Relaxed crystal structures

CsYCdSe3 (Cmcm), relaxed in PBE:
{"group": "Cmcm", "cell": {"a": 4.301, "b": 16.369, "c": 11.206}, "sites": [["Cs", "4c", 0, 0.2555, 0.25], ["Y", "4a", 0, 0, 0], ["Cd", "4c", 0, 0.539, 0.25], ["Se", "4c", 0, 0.9395, 0.25], ["Se", "8f", 0, 0.3835, 0.5457]]}

CsAuSe (Cmcm), relaxed in PBE:
{"group": "Cmcm", "cell": {"a": 7.351, "b": 8.778, "c": 7.337}, "sites": [["Cs", "4c", 0, 0.6359, 0.25], ["Au", "4a", 0, 0, 0], ["Se", "4c", 0, 0.1855, 0.25]]}

CsPt2S3 (R-3m), relaxed in PBE:
{"group": "R-3m", "cell": {"a": 7.203, "c": 21.519}, "sites": [["Cs", "6c", 0, 0, 0.1943], ["Pt", "3a", 0, 0, 0], ["Pt", "9e", 0.5, 0, 0], ["S", "18h", 0.1709, 0.8291, 0.0533]]}

Cs4HfSe4 (P42/nmc), no spin, relaxed in PBE:
{"group": "P4_2/nmc", "origin": 2, "cell": {"a": 10.084, "c": 7.903}, "sites": [["Cs", "8g", 0.25, 0.0286, 0.6068], ["Hf", "2a", 0.75, 0.25, 0.75], ["Se", "8g", 0.25, 0.5442, 0.0667]]}

Cs4TiSe4 (P42/nmc), relaxed in PBE:
{"group": "P4_2/nmc", "origin": 2, "cell": {"a": 10.043, "c": 7.675}, "sites": [["Cs", "8g", 0.25, 0.0286, 0.5981], ["Ti", "2a", 0.75, 0.25, 0.75], ["Se", "8g", 0.25, 0.5507, 0.0733]]}
